Relaxed surfaces of InSb (F-43m)

Miller indices refer to the conventional cell with roughly a = 6.5 Å. A slab's termination, or an adsorbate's site, needn't be the most stable one. Unless it was free, the lattice is the bulk crystal's, which may come from another functional.

A (310) slab (30 In and 30 Sb atoms), relaxed in r2SCAN+rVV10 with the first 24 atoms held:
60
Lattice="10.3109 0 0 0 13.0424 0 0 0 29.8063" pbc="T T F"
Sb 0 1.63 12.325
In 5.155 3.261 12.325
Sb 0 8.151 12.325
In 5.155 9.782 12.325
In 8.249 0 13.357
Sb 3.093 4.891 13.357
In 8.249 6.521 13.357
Sb 3.093 11.412 13.357
Sb 6.187 1.63 14.388
In 1.031 3.261 14.388
Sb 6.187 8.151 14.388
In 1.031 9.782 14.388
In 4.124 0 15.419
Sb 9.28 4.891 15.419
In 4.124 6.521 15.419
Sb 9.28 11.412 15.419
Sb 2.062 1.63 16.45
In 7.218 3.261 16.45
Sb 2.062 8.151 16.45
In 7.218 9.782 16.45
In 0 0 17.481
Sb 5.155 4.891 17.481
In 0 6.521 17.481
Sb 5.155 11.412 17.481
Sb 5.899 10.788 7.204
Sb 7.81 8.717 7.874
Sb 8.082 1.845 7.951
In 0.319 0.761 8.07
In 3.631 10.186 8.695
In 2.244 2.738 8.791
Sb 0.82 5.12 8.941
In 6.464 12.895 9.108
Sb 1.078 11.311 9.182
In 6.445 7.068 9.654
In 9.287 3.262 10.145
Sb 4.296 1.498 10.246
In 9.204 9.693 10.203
Sb 3.952 8.027 10.424
Sb 7.237 4.896 11.262
In 1.838 6.283 11.261
In 2.093 13.018 11.288
Sb 7.266 11.401 11.353
Sb 8.23 1.636 18.543
In 3.323 3.013 18.544
Sb 8.201 8.141 18.454
In 3.055 9.768 18.519
Sb 1.204 4.762 19.374
In 6.262 6.434 19.602
Sb 0.859 11.288 19.569
In 6.182 0 19.663
In 9.02 3.808 20.151
Sb 4.075 8.052 20.617
In 9.009 9.633 20.699
Sb 4.341 1.86 20.87
In 2.916 12.521 21.025
In 1.522 6.924 21.102
In 4.837 10.541 21.738
Sb 7.654 5.455 21.932
Sb 7.386 11.622 21.856
Sb 9.569 7.523 22.602

A (211) slab (24 In and 24 Sb atoms), relaxed in r2SCAN+rVV10 with the first 16 atoms held:
48
Lattice="9.2223 0 0 0 11.295 0 0 0 28.9824" pbc="T T F"
Sb 0 4.706 12.495
Sb 4.611 4.706 12.495
In 0 7.53 12.495
In 4.611 7.53 12.495
Sb 2.306 0.941 13.826
Sb 6.917 0.941 13.826
In 2.306 3.765 13.826
In 6.917 3.765 13.826
In 0 0 15.157
In 4.611 0 15.157
Sb 0 8.471 15.157
Sb 4.611 8.471 15.157
Sb 2.306 4.706 16.488
Sb 6.917 4.706 16.488
In 2.306 7.53 16.488
In 6.917 7.53 16.488
Sb 0 8.171 6.789
Sb 4.611 8.191 6.792
Sb 2.307 4.555 8.13
Sb 6.915 4.555 8.13
In 0 10.444 8.163
In 4.611 10.452 8.188
In 2.309 7.365 8.394
In 6.914 7.365 8.394
In 4.611 4.142 9.693
In 0 4.151 9.692
Sb 4.611 1.149 10.031
Sb 0 1.151 9.994
Sb 2.304 8.4 11.082
Sb 6.918 8.4 11.082
In 2.293 11.219 11.216
In 6.929 11.219 11.216
Sb 4.611 0.933 17.75
In 0 3.742 17.832
In 4.611 3.756 17.795
Sb 0 0.909 17.903
Sb 2.038 8.429 19.193
Sb 7.184 8.429 19.193
In 2.392 11.263 19.189
In 6.831 11.263 19.189
In 4.611 7.586 19.715
Sb 0 4.671 20.545
Sb 4.611 4.838 20.461
In 2.365 3.233 21.086
In 6.857 3.233 21.086
In 0 7.718 21.43
Sb 3.162 0.698 21.885
Sb 6.061 0.698 21.885

A (511) slab (24 In and 24 Sb atoms), relaxed in r2SCAN+rVV10 with the first 20 atoms held:
48
Lattice="9.2223 0 0 -2.3056 11.9802 0 0 0 29.4" pbc="T T F"
Sb 0 10.649 11.876
Sb 4.611 10.649 11.876
In 2.306 5.768 12.19
In 6.917 5.768 12.19
Sb 2.306 3.106 13.131
Sb 6.917 3.106 13.131
In 2.306 10.205 13.445
In 6.917 10.205 13.445
Sb 2.306 7.543 14.386
Sb 6.917 7.543 14.386
In 0 2.662 14.7
In 4.611 2.662 14.7
Sb 0 0 15.641
Sb 4.611 0 15.641
In 0 7.099 15.955
In 4.611 7.099 15.955
Sb 0 4.437 16.896
Sb 4.611 4.437 16.896
In 0 11.536 17.21
In 4.611 11.536 17.21
In 4.536 4.188 7.972
Sb 6.866 8.952 7.957
Sb 2.318 10.196 8.219
In 6.79 11.571 8.473
In 7.61 4.553 8.732
Sb 4.647 1.078 9.089
Sb 0.047 2.102 9.497
In 0.068 8.97 9.603
In 4.475 8.86 9.663
Sb 4.587 6.086 10.518
Sb 0.022 6.232 10.528
In 2.475 1.307 10.935
In 6.834 1.304 10.928
Sb 4.607 8.85 18.105
Sb 0.001 8.896 18.237
In 2.297 4.092 18.533
In 6.925 4.27 18.49
Sb 6.904 1.519 19.309
Sb 2.304 1.293 19.521
In 2.366 8.435 19.774
In 6.853 8.475 19.778
In 4.74 0.237 20.529
In 9.078 0.26 20.532
Sb 1.925 5.755 20.848
In 4.61 5.77 20.934
Sb 7.3 5.81 20.864
Sb 3.159 10.026 22.079
Sb 6.055 10.048 22.085
